Relaxed crystal structures

YFe3NiB (P6/mmm), relaxed in r2SCAN:
{"group": "P6/mmm", "cell": {"a": 5.053, "c": 7.107}, "sites": [["Y", "1a", 0, 0, 0], ["Y", "1b", 0, 0, 0.5], ["Ni", "2c", "1/3", "2/3", 0], ["Fe", "6i", 0.5, 0, 0.2844], ["B", "2d", "1/3", "2/3", 0.5]]}

YMn3NiB (P6/mmm), relaxed in r2SCAN:
{"group": "P6/mmm", "cell": {"a": 5.31, "c": 7.087}, "sites": [["Y", "1a", 0, 0, 0], ["Y", "1b", 0, 0, 0.5], ["Ni", "2c", "1/3", "2/3", 0], ["Mn", "6i", 0.5, 0, 0.2802], ["B", "2d", "1/3", "2/3", 0.5]]}

CaCoNi3B (P6/mmm), relaxed in r2SCAN:
{"group": "P6/mmm", "cell": {"a": 5.07, "c": 6.752}, "sites": [["Ca", "1a", 0, 0, 0], ["Ca", "1b", 0, 0, 0.5], ["Co", "2c", "1/3", "2/3", 0], ["Ni", "6i", 0.5, 0, 0.2973], ["B", "2d", "1/3", "2/3", 0.5]]}

YMn3CoB (P6/mmm), relaxed in r2SCAN:
{"group": "P6/mmm", "cell": {"a": 5.3, "c": 6.988}, "sites": [["Y", "1a", 0, 0, 0], ["Y", "1b", 0, 0, 0.5], ["Co", "2c", "1/3", "2/3", 0], ["Mn", "6i", 0.5, 0, 0.2792], ["B", "2d", "1/3", "2/3", 0.5]]}

YMn3FeB (P6/mmm), relaxed in r2SCAN:
{"group": "P6/mmm", "cell": {"a": 5.339, "c": 6.997}, "sites": [["Y", "1a", 0, 0, 0], ["Y", "1b", 0, 0, 0.5], ["Fe", "2c", "1/3", "2/3", 0], ["Mn", "6i", 0.5, 0, 0.2842], ["B", "2d", "1/3", "2/3", 0.5]]}

ThMn3CoB (P6/mmm), relaxed in r2SCAN:
{"group": "P6/mmm", "cell": {"a": 5.322, "c": 7.137}, "sites": [["Th", "1a", 0, 0, 0], ["Th", "1b", 0, 0, 0.5], ["Co", "2c", "1/3", "2/3", 0], ["Mn", "6i", 0.5, 0, 0.2783], ["B", "2d", "1/3", "2/3", 0.5]]}

CaMn3CoB (P6/mmm), relaxed in r2SCAN:
{"group": "P6/mmm", "cell": {"a": 5.416, "c": 6.896}, "sites": [["Ca", "1a", 0, 0, 0], ["Ca", "1b", 0, 0, 0.5], ["Co", "2c", "1/3", "2/3", 0], ["Mn", "6i", 0.5, 0, 0.2818], ["B", "2d", "1/3", "2/3", 0.5]]}

LuMn3CoB (P6/mmm), relaxed in r2SCAN:
{"group": "P6/mmm", "cell": {"a": 5.238, "c": 6.947}, "sites": [["Lu", "1a", 0, 0, 0], ["Lu", "1b", 0, 0, 0.5], ["Co", "2c", "1/3", "2/3", 0], ["Mn", "6i", 0.5, 0, 0.2792], ["B", "2d", "1/3", "2/3", 0.5]]}
